Relaxed structures from a DFT study of an adlayer of NH2 on Rh(111)

They can include metastable forms and reference structures, such as a clean host or a free molecule. Learned potentials proposed many of the starting structures, and made any amorphous part.

A slab (H24N12Rh64), relaxed in rev-vdW-DF2 with the first 32 atoms held:
100
Lattice="10.7803 0 0 -5.3901 9.336 0 0 0 22.5" pbc="T T F"
Rh 0 1.556 6
Rh 2.695 1.556 6
Rh 5.39 1.556 6
Rh 8.085 1.556 6
Rh -1.347 3.89 6
Rh 1.347 3.89 6
Rh 4.043 3.89 6
Rh 6.738 3.89 6
Rh -2.695 6.224 6
Rh 0 6.224 6
Rh 2.695 6.224 6
Rh 5.39 6.224 6
Rh -4.043 8.558 6
Rh -1.348 8.558 6
Rh 1.348 8.558 6
Rh 4.043 8.558 6
Rh 1.347 0.778 8.2
Rh 4.043 0.778 8.2
Rh 6.738 0.778 8.2
Rh 9.433 0.778 8.2
Rh 0 3.112 8.2
Rh 2.695 3.112 8.2
Rh 5.39 3.112 8.2
Rh 8.085 3.112 8.2
Rh -1.347 5.446 8.2
Rh 1.347 5.446 8.2
Rh 4.043 5.446 8.2
Rh 6.738 5.446 8.2
Rh -2.695 7.78 8.2
Rh 0 7.78 8.2
Rh 2.695 7.78 8.2
Rh 5.39 7.78 8.2
Rh -0.007 0.023 10.331
Rh 4.034 6.989 10.349
Rh 2.714 0.002 10.387
Rh 8.062 0.011 10.36
Rh -1.348 2.34 10.412
Rh 1.35 2.322 10.353
Rh 4.044 2.344 10.365
Rh 6.75 2.355 10.364
Rh -2.687 4.67 10.433
Rh -0.009 4.668 10.37
Rh 2.715 4.681 10.392
Rh 5.404 4.676 10.412
Rh -4.047 7.01 10.37
Rh -1.33 7.005 10.373
Rh 1.354 6.999 10.408
Rh 0.001 9.317 10.384
Rh 5.38 1.536 12.411
Rh 1.352 3.875 12.403
Rh 4.036 8.567 12.394
Rh -2.698 6.296 12.504
Rh -4.108 8.594 12.481
Rh 8.067 1.499 12.614
Rh 2.739 1.594 12.63
Rh 0.014 6.162 12.605
Rh 5.415 6.284 12.615
Rh 0.013 1.496 12.74
Rh 4.044 3.882 12.722
Rh 6.787 3.924 12.721
Rh 2.699 6.198 12.74
Rh 1.337 8.583 12.747
Rh -1.335 3.892 12.768
Rh -1.382 8.558 12.78
N 0.611 0.153 14.205
N -0.264 2.874 14.204
N 5.43 3.502 14.173
N 3.085 4.857 14.23
N -2.355 7.403 14.216
N 2.403 7.613 14.189
N -0.017 8.9 14.247
N 8.087 4.137 14.255
H 3.199 8.108 14.609
N 8.096 1.432 14.703
N 2.794 1.646 14.703
H 5.506 2.613 14.681
H 0.6 3.171 14.675
H 2.342 4.371 14.745
N 0.046 6.056 14.697
N 5.417 6.269 14.701
H -3.111 7.885 14.71
H 5.333 0.444 14.774
H 1.288 0.708 14.784
H 8.048 3.269 14.841
H 5.425 4.305 14.833
H -2.742 5.01 14.789
H 5.284 9.023 14.77
H -0.927 2.541 14.919
H 3.802 5.253 14.871
H -1.629 7.062 14.866
H 1.785 7.297 14.948
H -0.007 8.079 14.885
H 3.347 0.845 15.037
H 8.886 0.839 14.995
H 3.288 2.477 15.046
H -0.625 5.328 14.977
H 0.942 5.655 15.002
H 6.382 6.388 15.033
H 7.278 0.921 15.057
H 4.919 7.082 15.085

A slab (H26N13Rh64), relaxed in rev-vdW-DF2 with the first 32 atoms held:
103
Lattice="10.7803 0 0 -5.3901 9.336 0 0 0 22.5" pbc="T T F"
Rh 0 1.556 6
Rh 2.695 1.556 6
Rh 5.39 1.556 6
Rh 8.085 1.556 6
Rh -1.347 3.89 6
Rh 1.347 3.89 6
Rh 4.043 3.89 6
Rh 6.738 3.89 6
Rh -2.695 6.224 6
Rh 0 6.224 6
Rh 2.695 6.224 6
Rh 5.39 6.224 6
Rh -4.043 8.558 6
Rh -1.348 8.558 6
Rh 1.348 8.558 6
Rh 4.043 8.558 6
Rh 1.347 0.778 8.2
Rh 4.043 0.778 8.2
Rh 6.738 0.778 8.2
Rh 9.433 0.778 8.2
Rh 0 3.112 8.2
Rh 2.695 3.112 8.2
Rh 5.39 3.112 8.2
Rh 8.085 3.112 8.2
Rh -1.347 5.446 8.2
Rh 1.347 5.446 8.2
Rh 4.043 5.446 8.2
Rh 6.738 5.446 8.2
Rh -2.695 7.78 8.2
Rh 0 7.78 8.2
Rh 2.695 7.78 8.2
Rh 5.39 7.78 8.2
Rh 4.044 2.324 10.315
Rh 5.393 4.682 10.335
Rh 0.001 0.029 10.405
Rh 1.321 2.346 10.373
Rh 6.747 2.313 10.368
Rh 9.418 2.336 10.423
Rh -0.006 4.66 10.433
Rh 2.7 4.662 10.367
Rh 8.074 4.659 10.387
Rh -4.057 7.034 10.37
Rh -1.352 6.99 10.429
Rh 1.338 6.976 10.385
Rh 4.06 7.023 10.372
Rh -2.687 9.332 10.405
Rh 0.023 9.295 10.356
Rh 2.705 9.329 10.419
Rh 5.402 1.48 12.46
Rh 2.674 1.617 12.469
Rh 6.699 3.835 12.54
Rh 4.147 3.868 12.475
Rh -2.831 6.249 12.501
Rh 2.772 6.221 12.471
Rh -0.055 1.621 12.63
Rh -1.474 3.915 12.609
Rh 1.419 8.493 12.578
Rh 4.08 8.623 12.598
Rh -4.005 8.674 12.606
Rh 8.054 1.543 12.66
Rh 1.429 3.908 12.749
Rh -1.32 8.577 12.734
Rh -0.061 6.155 12.757
Rh 5.339 6.269 12.807
N 4.662 0.658 14.18
N 2.367 2.712 14.157
N 5.42 3.636 14.181
N 3.771 6.051 14.155
N 6.826 6.231 14.224
N -0.961 7.255 14.211
N 0.83 5.098 14.255
H 3.71 5.1 14.549
N 1.408 8.252 14.62
H 3.894 1.104 14.689
N 7.861 1.48 14.713
N 0.002 1.875 14.673
H 1.531 2.348 14.724
H 5.367 2.748 14.685
H 3.127 3.128 14.705
N -1.717 4.151 14.655
H -1.755 6.896 14.75
N 4.233 8.55 14.683
N -3.75 8.866 14.657
H 5.311 0.164 14.811
H 5.394 4.415 14.849
H 6.89 5.405 14.823
H 1.577 5.547 14.793
H -3.987 7.121 14.769
H -0.148 7.634 14.784
H 1.393 0.49 14.93
H -0.495 2.756 14.894
H 8.127 3.809 14.899
H 0.147 4.635 14.875
H -1.73 5.14 14.916
H 2.013 7.47 14.891
H 3.923 7.571 14.89
H -2.76 8.764 14.904
H 6.936 1.822 14.994
H 5.222 8.633 14.976
H 1.864 9.114 14.974
H 8.527 2.127 15.138
H 3.606 9.281 15.059
H -0.488 1.154 15.199

A slab (H26N13Rh64), relaxed in rev-vdW-DF2 with the first 32 atoms held:
103
Lattice="10.7803 0 0 -5.3901 9.336 0 0 0 22.5" pbc="T T F"
Rh 0 1.556 6
Rh 2.695 1.556 6
Rh 5.39 1.556 6
Rh 8.085 1.556 6
Rh -1.347 3.89 6
Rh 1.347 3.89 6
Rh 4.043 3.89 6
Rh 6.738 3.89 6
Rh -2.695 6.224 6
Rh 0 6.224 6
Rh 2.695 6.224 6
Rh 5.39 6.224 6
Rh -4.043 8.558 6
Rh -1.348 8.558 6
Rh 1.348 8.558 6
Rh 4.043 8.558 6
Rh 1.347 0.778 8.2
Rh 4.043 0.778 8.2
Rh 6.738 0.778 8.2
Rh 9.433 0.778 8.2
Rh 0 3.112 8.2
Rh 2.695 3.112 8.2
Rh 5.39 3.112 8.2
Rh 8.085 3.112 8.2
Rh -1.347 5.446 8.2
Rh 1.347 5.446 8.2
Rh 4.043 5.446 8.2
Rh 6.738 5.446 8.2
Rh -2.695 7.78 8.2
Rh 0 7.78 8.2
Rh 2.695 7.78 8.2
Rh 5.39 7.78 8.2
Rh 0.033 4.645 10.331
Rh -1.338 7.008 10.312
Rh 5.381 0.007 10.391
Rh 8.052 0.009 10.423
Rh 1.342 2.304 10.403
Rh 4.05 2.336 10.355
Rh 6.731 2.342 10.435
Rh 9.429 2.321 10.415
Rh -2.693 4.687 10.365
Rh 2.7 4.668 10.369
Rh 5.403 4.68 10.372
Rh 1.347 6.996 10.392
Rh 4.018 7 10.425
Rh 6.709 7.013 10.384
Rh -2.736 9.323 10.363
Rh 5.343 9.322 10.399
Rh 2.775 1.57 12.475
Rh 4.07 3.892 12.481
Rh -1.276 3.966 12.479
Rh 0.014 6.154 12.527
Rh -2.644 6.28 12.49
Rh -1.379 8.504 12.479
Rh 1.416 3.812 12.587
Rh 6.861 3.989 12.583
Rh 2.594 6.237 12.616
Rh 1.251 8.491 12.611
Rh 3.925 8.537 12.612
Rh -0.016 1.569 12.711
Rh -4.149 8.48 12.695
Rh 5.382 1.556 12.77
Rh 8.066 1.644 12.768
Rh 5.327 6.122 12.761
N -0.69 5.055 14.148
N 1.008 0.535 14.173
N 3.901 1.535 14.232
N 9.468 1.889 14.229
N 4.603 4.791 14.178
N 6.114 7.23 14.222
N -1.976 7.556 14.211
N 6.718 1.619 14.256
H 1.824 0.938 14.642
N 1.473 3.568 14.647
H -1.234 2.781 14.726
N 7.161 4.179 14.669
H 5.357 4.36 14.736
H 0.07 4.581 14.694
H 3.82 5.305 14.7
H -1.445 5.443 14.718
N 2.46 6.12 14.66
H -3.852 6.823 14.691
N 0.855 8.404 14.657
N 3.83 8.61 14.68
H 0.303 0.192 14.847
H 3.894 0.703 14.833
H 6.749 0.77 14.844
H 3.973 2.371 14.819
H 6.689 2.511 14.791
H -1.169 7.251 14.758
H -2.586 8.131 14.802
H -0.025 8.9 14.833
H 9.466 1.076 14.874
H 1.121 2.65 14.926
H 8.104 3.878 14.929
H 0.64 7.431 14.897
H 5.479 7.658 14.903
H 2.857 8.866 14.915
H 2.436 3.623 14.992
H 7.113 5.146 15.004
H 1.752 5.438 14.954
H 3.838 7.63 14.987
H 2.239 7.006 15.109

A slab (H26N13Rh64), relaxed in rev-vdW-DF2 with the first 32 atoms held:
103
Lattice="10.7803 0 0 -5.3901 9.336 0 0 0 22.5" pbc="T T F"
Rh 0 1.556 6
Rh 2.695 1.556 6
Rh 5.39 1.556 6
Rh 8.085 1.556 6
Rh -1.347 3.89 6
Rh 1.347 3.89 6
Rh 4.043 3.89 6
Rh 6.738 3.89 6
Rh -2.695 6.224 6
Rh 0 6.224 6
Rh 2.695 6.224 6
Rh 5.39 6.224 6
Rh -4.043 8.558 6
Rh -1.348 8.558 6
Rh 1.348 8.558 6
Rh 4.043 8.558 6
Rh 1.347 0.778 8.2
Rh 4.043 0.778 8.2
Rh 6.738 0.778 8.2
Rh 9.433 0.778 8.2
Rh 0 3.112 8.2
Rh 2.695 3.112 8.2
Rh 5.39 3.112 8.2
Rh 8.085 3.112 8.2
Rh -1.347 5.446 8.2
Rh 1.347 5.446 8.2
Rh 4.043 5.446 8.2
Rh 6.738 5.446 8.2
Rh -2.695 7.78 8.2
Rh 0 7.78 8.2
Rh 2.695 7.78 8.2
Rh 5.39 7.78 8.2
Rh 2.674 0 10.332
Rh 4.065 2.338 10.347
Rh 0.03 4.649 10.339
Rh -1.346 7.003 10.321
Rh 5.388 0.005 10.397
Rh 8.051 0.008 10.431
Rh 1.344 2.312 10.403
Rh 9.426 2.328 10.41
Rh 6.734 2.352 10.439
Rh -2.696 4.696 10.381
Rh 2.706 4.672 10.37
Rh 5.405 4.693 10.382
Rh 1.345 6.996 10.39
Rh 4.033 7.003 10.449
Rh 6.711 7.007 10.38
Rh 5.337 9.323 10.366
Rh 2.789 1.584 12.481
Rh 4.083 3.907 12.477
Rh -1.264 3.961 12.494
Rh 0.007 6.159 12.527
Rh -4.134 8.542 12.48
Rh -1.392 8.506 12.477
Rh 1.415 3.815 12.58
Rh 6.862 4.002 12.605
Rh 2.641 6.23 12.601
Rh -2.723 6.312 12.559
Rh 1.253 8.475 12.603
Rh 3.954 8.517 12.629
Rh 0.032 1.519 12.73
Rh 8.079 1.65 12.748
Rh 5.395 1.545 12.781
Rh 5.363 6.169 13.084
N 0.987 0.331 14.162
N 3.904 1.517 14.233
N 9.495 1.881 14.196
N 4.583 4.606 14.197
N -0.68 5.085 14.159
N -2.136 7.576 14.166
N 6.749 1.545 14.253
N 1.483 3.57 14.644
H 5.39 4.125 14.639
N 0.862 8.295 14.648
N 3.789 8.703 14.646
H 1.782 0.752 14.651
N 7.215 4.101 14.676
H 0.068 4.585 14.699
H -1.45 5.429 14.737
N 2.516 6.082 14.702
H -2.827 8.117 14.693
H 3.892 0.68 14.826
H 6.791 0.686 14.824
H 9.425 0.965 14.756
H 3.964 2.351 14.827
H 6.737 2.428 14.806
H -1.184 2.738 14.751
H -1.403 7.231 14.793
H -0.024 8.78 14.83
H -5.104 9.303 14.822
H 1.158 2.633 14.901
H 8.167 3.806 14.908
H 3.381 5.49 14.858
H 0.648 7.318 14.873
H 2.458 3.623 14.96
H 7.151 5.074 14.991
H 1.707 5.536 15.019
N 5.737 6.79 15.032
H 2.807 8.649 14.953
H 4.387 7.963 15.072
H 6.743 6.913 15.183
H 2.577 6.98 15.18
H 5.457 6.018 15.65

A slab (H26N13Rh64), relaxed in rev-vdW-DF2 with the first 32 atoms held:
103
Lattice="10.7803 0 0 -5.3901 9.336 0 0 0 22.5" pbc="T T F"
Rh 0 1.556 6
Rh 2.695 1.556 6
Rh 5.39 1.556 6
Rh 8.085 1.556 6
Rh -1.347 3.89 6
Rh 1.347 3.89 6
Rh 4.043 3.89 6
Rh 6.738 3.89 6
Rh -2.695 6.224 6
Rh 0 6.224 6
Rh 2.695 6.224 6
Rh 5.39 6.224 6
Rh -4.043 8.558 6
Rh -1.348 8.558 6
Rh 1.348 8.558 6
Rh 4.043 8.558 6
Rh 1.347 0.778 8.2
Rh 4.043 0.778 8.2
Rh 6.738 0.778 8.2
Rh 9.433 0.778 8.2
Rh 0 3.112 8.2
Rh 2.695 3.112 8.2
Rh 5.39 3.112 8.2
Rh 8.085 3.112 8.2
Rh -1.347 5.446 8.2
Rh 1.347 5.446 8.2
Rh 4.043 5.446 8.2
Rh 6.738 5.446 8.2
Rh -2.695 7.78 8.2
Rh 0 7.78 8.2
Rh 2.695 7.78 8.2
Rh 5.39 7.78 8.2
Rh 4.038 2.309 10.313
Rh 5.39 4.678 10.327
Rh 4.057 7.021 10.349
Rh 0.022 0.029 10.397
Rh 1.332 2.336 10.375
Rh 6.751 2.313 10.355
Rh 9.427 2.341 10.417
Rh 2.695 4.648 10.371
Rh -0.002 4.656 10.448
Rh 8.077 4.657 10.384
Rh -1.349 6.99 10.428
Rh 1.353 6.974 10.396
Rh 6.723 7.019 10.373
Rh 0.022 9.289 10.354
Rh 2.708 9.334 10.386
Rh -2.693 9.311 10.457
Rh 5.401 1.489 12.438
Rh 2.672 1.601 12.485
Rh 4.135 3.862 12.465
Rh 6.686 3.853 12.53
Rh 2.777 6.223 12.467
Rh -2.792 6.261 12.49
Rh 4.062 8.623 12.51
Rh 8.036 1.58 12.622
Rh -0.072 1.673 12.627
Rh -1.464 3.937 12.631
Rh 1.447 8.508 12.578
Rh 1.437 3.882 12.783
Rh -0.003 6.188 12.761
Rh 5.39 6.249 12.776
Rh -1.327 8.582 12.768
Rh -4.069 8.735 12.998
N 4.753 0.658 14.165
N 2.341 2.647 14.204
N 5.355 3.657 14.18
N 3.806 6.111 14.22
N 6.886 6.174 14.216
N -0.881 7.265 14.242
N 5.054 8.614 14.236
N 0.846 5.102 14.253
N 1.637 8.344 14.645
H 5.485 0.2 14.742
H 4.038 1.137 14.721
N 7.784 1.704 14.654
N -0.181 1.823 14.676
H 5.353 2.76 14.673
H 3.116 3.058 14.733
N -1.57 4.215 14.685
H 6.904 5.295 14.74
H -1.676 6.868 14.748
H 10.498 0.157 14.793
H 1.639 2.198 14.814
H 7.244 2.556 14.834
H 0.002 4.714 14.786
H 3.716 5.242 14.753
H 1.593 5.485 14.842
H 3.665 6.911 14.843
H -3.767 7.023 14.83
H 5.177 7.794 14.837
H 9.581 1.685 14.884
H 5.357 4.425 14.86
H 1.653 7.348 14.885
H -0.201 7.657 14.91
H 2.574 8.678 14.908
H 7.212 0.941 15.025
H -0.052 2.798 14.966
H -2.124 5.028 14.96
N -3.364 8.731 14.997
H 8.785 3.399 15.134
H -2.378 8.986 15.061
H 1.51 0.154 15.461

A slab (H28N14Rh64), relaxed in rev-vdW-DF2 with the first 32 atoms held:
106
Lattice="10.7803 0 0 -5.3901 9.336 0 0 0 22.5" pbc="T T F"
Rh 0 1.556 6
Rh 2.695 1.556 6
Rh 5.39 1.556 6
Rh 8.085 1.556 6
Rh -1.347 3.89 6
Rh 1.347 3.89 6
Rh 4.043 3.89 6
Rh 6.738 3.89 6
Rh -2.695 6.224 6
Rh 0 6.224 6
Rh 2.695 6.224 6
Rh 5.39 6.224 6
Rh -4.043 8.558 6
Rh -1.348 8.558 6
Rh 1.348 8.558 6
Rh 4.043 8.558 6
Rh 1.347 0.778 8.2
Rh 4.043 0.778 8.2
Rh 6.738 0.778 8.2
Rh 9.433 0.778 8.2
Rh 0 3.112 8.2
Rh 2.695 3.112 8.2
Rh 5.39 3.112 8.2
Rh 8.085 3.112 8.2
Rh -1.347 5.446 8.2
Rh 1.347 5.446 8.2
Rh 4.043 5.446 8.2
Rh 6.738 5.446 8.2
Rh -2.695 7.78 8.2
Rh 0 7.78 8.2
Rh 2.695 7.78 8.2
Rh 5.39 7.78 8.2
Rh 9.402 2.323 10.345
Rh 6.713 2.352 10.33
Rh -0.011 4.669 10.332
Rh 2.69 4.667 10.339
Rh 2.686 0.003 10.428
Rh 1.329 2.323 10.399
Rh 4.036 2.338 10.398
Rh -2.686 4.685 10.357
Rh 5.388 4.691 10.377
Rh -4.046 7.015 10.436
Rh -1.38 7.021 10.374
Rh 1.342 7.016 10.357
Rh -0.016 9.332 10.403
Rh 2.687 9.315 10.397
Rh 5.378 9.318 10.365
Rh 4.038 7.015 10.458
Rh -0.03 6.247 12.444
Rh -0.127 1.529 12.472
Rh 5.442 1.575 12.536
Rh 7.974 1.579 12.501
Rh 1.292 3.904 12.521
Rh 6.789 3.916 12.47
Rh 2.61 6.164 12.535
Rh -1.292 3.773 12.57
Rh 1.3 8.485 12.631
Rh -1.388 8.624 12.629
Rh 2.708 1.654 12.689
Rh 4.074 3.889 12.684
Rh 5.488 6.261 12.727
Rh -2.553 6.108 12.829
Rh -4.05 8.626 12.755
Rh 3.92 8.473 12.956
N 1.799 5.082 14.145
N 1.714 0.73 14.165
N 9.795 0.708 14.16
N 6.726 1.711 14.202
N 3.428 2.753 14.205
N 7.413 4.765 14.237
N 4.664 5.094 14.187
N -1.026 6.208 14.182
N 6.278 7.379 14.255
H 8.963 1.097 14.618
H 1.047 1.355 14.628
H 4.272 2.265 14.573
N -0.984 3.585 14.647
N 1.217 8.147 14.621
H 6.736 2.592 14.725
H 2.434 4.501 14.712
H -0.975 5.313 14.718
H 1.146 5.632 14.713
H -0.951 7.069 14.743
N -1.361 8.768 14.726
H 6.638 0.898 14.82
H 0.01 3.405 14.826
H 8.214 4.366 14.753
H 5.273 4.561 14.814
H 3.99 5.616 14.756
H -3.686 7.028 14.769
H 2.38 0.432 14.877
H 10.44 0.376 14.888
H 6.779 5.239 14.883
H 5.423 7.532 14.862
N 3.796 7.667 14.922
H 0.249 8.338 14.944
H -1.455 2.769 15.049
H 2.887 7.179 14.965
H 4.203 0.382 15.075
H -2.193 8.41 15.211
H 1.87 8.721 15.159
H 3.653 8.454 15.571
H 2.224 2.754 15.985
N 1.5 2.494 16.677
H 1.048 3.358 16.989
H 1.983 2.108 17.493

A slab (H28N14Rh64), relaxed in rev-vdW-DF2 with the first 32 atoms held:
106
Lattice="10.7803 0 0 -5.3901 9.336 0 0 0 22.5" pbc="T T F"
Rh 0 1.556 6
Rh 2.695 1.556 6
Rh 5.39 1.556 6
Rh 8.085 1.556 6
Rh -1.347 3.89 6
Rh 1.347 3.89 6
Rh 4.043 3.89 6
Rh 6.738 3.89 6
Rh -2.695 6.224 6
Rh 0 6.224 6
Rh 2.695 6.224 6
Rh 5.39 6.224 6
Rh -4.043 8.558 6
Rh -1.348 8.558 6
Rh 1.348 8.558 6
Rh 4.043 8.558 6
Rh 1.347 0.778 8.2
Rh 4.043 0.778 8.2
Rh 6.738 0.778 8.2
Rh 9.433 0.778 8.2
Rh 0 3.112 8.2
Rh 2.695 3.112 8.2
Rh 5.39 3.112 8.2
Rh 8.085 3.112 8.2
Rh -1.347 5.446 8.2
Rh 1.347 5.446 8.2
Rh 4.043 5.446 8.2
Rh 6.738 5.446 8.2
Rh -2.695 7.78 8.2
Rh 0 7.78 8.2
Rh 2.695 7.78 8.2
Rh 5.39 7.78 8.2
Rh 9.397 2.33 10.344
Rh 6.718 2.358 10.326
Rh 2.686 4.647 10.348
Rh 1.326 6.992 10.321
Rh 2.687 0.004 10.427
Rh 1.329 2.325 10.444
Rh 4.028 2.333 10.4
Rh -0.006 4.639 10.395
Rh 5.379 4.677 10.413
Rh 8.074 4.67 10.373
Rh -1.356 7.015 10.362
Rh 4.056 7.005 10.393
Rh 6.732 7.004 10.418
Rh -0.009 9.325 10.374
Rh 2.697 9.304 10.395
Rh 5.382 9.318 10.361
Rh 2.648 6.273 12.413
Rh -0.126 1.505 12.474
Rh 5.47 1.529 12.483
Rh 7.984 1.558 12.484
Rh -2.616 6.209 12.501
Rh -1.394 3.771 12.575
Rh 6.732 3.971 12.617
Rh -0.086 6.214 12.624
Rh 1.314 8.502 12.576
Rh -1.337 8.597 12.636
Rh 2.783 1.572 12.726
Rh 4.073 3.864 12.694
Rh 5.393 6.269 12.71
Rh -4.032 8.544 12.746
Rh 1.273 3.726 12.885
Rh 3.911 8.508 13.06
N 1.387 5.498 13.679
N 6.731 1.51 14.14
N 4.307 5.265 14.121
N 1.759 0.594 14.155
N 9.822 0.797 14.195
N 3.733 2.601 14.228
N -1.412 6.151 14.185
N 6.366 7.227 14.225
H 1.002 1.174 14.504
H 3.421 5.599 14.504
H 9.031 1.293 14.619
N -1.398 3.602 14.621
H 4.581 2.23 14.669
H 6.848 2.41 14.654
N 6.749 4.054 14.719
H -1.323 5.208 14.669
H 1.42 5.438 14.713
H -3.592 6.79 14.655
N 1.227 8.125 14.683
H 6.721 0.718 14.771
H -1.273 6.959 14.792
N -1.243 8.817 14.768
H 2.351 0.283 14.923
H 10.403 0.4 14.946
H -0.763 2.874 14.935
H 3.051 3.042 14.893
H 8.424 3.403 14.944
H 4.942 5.065 14.896
H 1.296 7.126 14.862
H 5.597 7.508 14.907
H 4.172 0.468 15.041
N 1.389 3.446 15.041
H 0.222 8.422 14.968
H 7.134 4.917 15.114
H 5.858 3.879 15.194
N 3.998 7.859 15.161
H 2.008 8.54 15.193
H -2.031 8.403 15.282
H 1.213 2.503 15.41
H 0.597 3.981 15.42
H 3.434 7.053 15.445
H 3.713 8.608 15.806

A slab (H28N14Rh64), relaxed in rev-vdW-DF2 with the first 32 atoms held:
106
Lattice="10.7803 0 0 -5.3901 9.336 0 0 0 22.5" pbc="T T F"
Rh 0 1.556 6
Rh 2.695 1.556 6
Rh 5.39 1.556 6
Rh 8.085 1.556 6
Rh -1.347 3.89 6
Rh 1.347 3.89 6
Rh 4.043 3.89 6
Rh 6.738 3.89 6
Rh -2.695 6.224 6
Rh 0 6.224 6
Rh 2.695 6.224 6
Rh 5.39 6.224 6
Rh -4.043 8.558 6
Rh -1.348 8.558 6
Rh 1.348 8.558 6
Rh 4.043 8.558 6
Rh 1.347 0.778 8.2
Rh 4.043 0.778 8.2
Rh 6.738 0.778 8.2
Rh 9.433 0.778 8.2
Rh 0 3.112 8.2
Rh 2.695 3.112 8.2
Rh 5.39 3.112 8.2
Rh 8.085 3.112 8.2
Rh -1.347 5.446 8.2
Rh 1.347 5.446 8.2
Rh 4.043 5.446 8.2
Rh 6.738 5.446 8.2
Rh -2.695 7.78 8.2
Rh 0 7.78 8.2
Rh 2.695 7.78 8.2
Rh 5.39 7.78 8.2
Rh 6.714 2.329 10.286
Rh -2.699 4.698 10.35
Rh 5.365 4.673 10.347
Rh 2.696 0.007 10.416
Rh 1.321 2.335 10.449
Rh 4.012 2.329 10.389
Rh 9.401 2.327 10.357
Rh -0.017 4.643 10.399
Rh 2.672 4.647 10.37
Rh -4.038 7.024 10.393
Rh -1.351 7.021 10.353
Rh 1.34 6.996 10.36
Rh 4.051 7.01 10.432
Rh -0.001 9.317 10.384
Rh 2.701 9.304 10.405
Rh 5.379 9.327 10.373
Rh 6.738 3.886 12.394
Rh 5.421 1.539 12.476
Rh -0.152 1.581 12.506
Rh 7.945 1.576 12.498
Rh -0.039 6.216 12.485
Rh 2.656 6.182 12.468
Rh -1.463 3.829 12.612
Rh 5.432 6.164 12.628
Rh 1.331 8.475 12.646
Rh -1.328 8.623 12.63
Rh 2.712 1.594 12.714
Rh 4.09 3.862 12.732
Rh -2.593 6.224 12.721
Rh -4.06 8.64 12.674
Rh 3.981 8.464 12.93
Rh 1.199 3.89 13.026
N -4.023 7.038 13.781
N 1.684 0.641 14.205
N 9.755 0.731 14.163
N 6.582 1.72 14.18
N 4.869 5.014 14.186
N 2.029 5.384 14.189
N -1.104 6.135 14.188
N 3.556 2.62 14.256
H 5.706 4.554 14.599
H 8.938 1.094 14.663
H 1.175 1.453 14.653
H 4.372 2.224 14.732
H 6.531 2.608 14.689
N -1.993 3.721 14.664
H 7.938 4.302 14.748
H 2.837 5.065 14.749
H -1.068 5.254 14.724
H 1.418 6.012 14.731
N 1.403 8.194 14.7
N -1.284 8.699 14.732
H 10.48 0.478 14.846
H 6.463 0.933 14.825
H -4.01 7 14.821
H -0.975 6.988 14.753
H 2.376 0.293 14.87
H 8.48 2.782 14.926
H 2.84 2.907 14.934
H 4.352 6.536 14.859
N 4.005 7.525 14.889
N 0.804 3.155 14.953
H 0.417 8.291 15.015
H 4.22 0.314 15.096
H -0.216 3.271 15.08
H 2.99 7.532 15.141
H -2.14 8.317 15.156
H 1.938 8.948 15.151
H 1.189 3.848 15.611
H 4.557 8.064 15.562
H -2.793 5.776 16.483
N -3.555 6.423 16.717
H 6.447 5.853 17.057
H -3.231 6.988 17.506

A slab (H28N14Rh64), relaxed in rev-vdW-DF2 with the first 32 atoms held:
106
Lattice="10.7803 0 0 -5.3901 9.336 0 0 0 22.5" pbc="T T F"
Rh 0 1.556 6
Rh 2.695 1.556 6
Rh 5.39 1.556 6
Rh 8.085 1.556 6
Rh -1.347 3.89 6
Rh 1.347 3.89 6
Rh 4.043 3.89 6
Rh 6.738 3.89 6
Rh -2.695 6.224 6
Rh 0 6.224 6
Rh 2.695 6.224 6
Rh 5.39 6.224 6
Rh -4.043 8.558 6
Rh -1.348 8.558 6
Rh 1.348 8.558 6
Rh 4.043 8.558 6
Rh 1.347 0.778 8.2
Rh 4.043 0.778 8.2
Rh 6.738 0.778 8.2
Rh 9.433 0.778 8.2
Rh 0 3.112 8.2
Rh 2.695 3.112 8.2
Rh 5.39 3.112 8.2
Rh 8.085 3.112 8.2
Rh -1.347 5.446 8.2
Rh 1.347 5.446 8.2
Rh 4.043 5.446 8.2
Rh 6.738 5.446 8.2
Rh -2.695 7.78 8.2
Rh 0 7.78 8.2
Rh 2.695 7.78 8.2
Rh 5.39 7.78 8.2
Rh 5.399 0.003 10.287
Rh 8.12 0.006 10.325
Rh -1.346 6.962 10.313
Rh -2.722 9.324 10.315
Rh 0.013 0.019 10.415
Rh 1.335 2.324 10.408
Rh 4.052 2.333 10.361
Rh 6.741 2.326 10.439
Rh 0.006 4.658 10.391
Rh 2.708 4.678 10.361
Rh 1.336 6.979 10.359
Rh 4.028 6.969 10.424
Rh 6.71 6.995 10.389
Rh 9.435 2.329 10.477
Rh 8.079 4.632 10.452
Rh 5.407 4.659 10.45
Rh -1.283 8.495 12.338
Rh 1.297 8.552 12.378
Rh 2.673 1.484 12.467
Rh 1.394 3.985 12.501
Rh -2.656 6.264 12.5
Rh 4.071 8.622 12.456
Rh 4.03 3.888 12.618
Rh -1.286 4.005 12.593
Rh 5.327 1.472 12.673
Rh 8.092 1.58 12.743
Rh 5.397 6.27 12.651
Rh -4.02 8.566 12.74
Rh 2.718 6.375 12.856
Rh 6.835 3.994 13.068
Rh -0.001 6.495 13.494
Rh 0.177 1.933 13.649
N 2.652 3.711 14.088
N -2.942 7.45 14.095
N 3.854 1.1 14.168
N 6.653 1.231 14.171
N 5.187 3.807 14.199
N 3.352 7.915 14.214
N 0.819 0.192 14.447
N 9.189 1.536 14.437
N -0.909 4.925 14.385
H 2.61 2.802 14.542
H 3.995 0.179 14.616
N 1.595 6.049 14.601
H -2.098 7.813 14.591
H 2.535 8.357 14.646
H 6.574 0.333 14.662
H 5.19 2.958 14.772
H 2.847 4.443 14.774
H 4.978 4.641 14.787
N 5.386 6.302 14.805
H -3.613 7.104 14.78
H 9.14 0.612 14.888
H 3.95 1.788 14.93
H 6.822 2.017 14.853
H -1.727 5.315 14.86
H 3.828 7.294 14.884
H -0.317 4.341 15.02
H 5.455 9.052 14.961
H 1.621 0.298 15.082
H 8.794 2.238 15.081
N 7.417 3.671 15.147
H 1.406 5.147 15.055
H 6.232 5.799 15.108
H 5.507 7.246 15.19
N -0.494 7.698 15.165
H 1.741 6.737 15.347
H 8.356 3.989 15.386
N 0.517 2.788 15.514
H 0.318 8.255 15.464
H 6.802 4.16 15.809
H 1.412 2.46 15.908
H -0.62 7.027 15.94
H -0.171 2.35 16.146
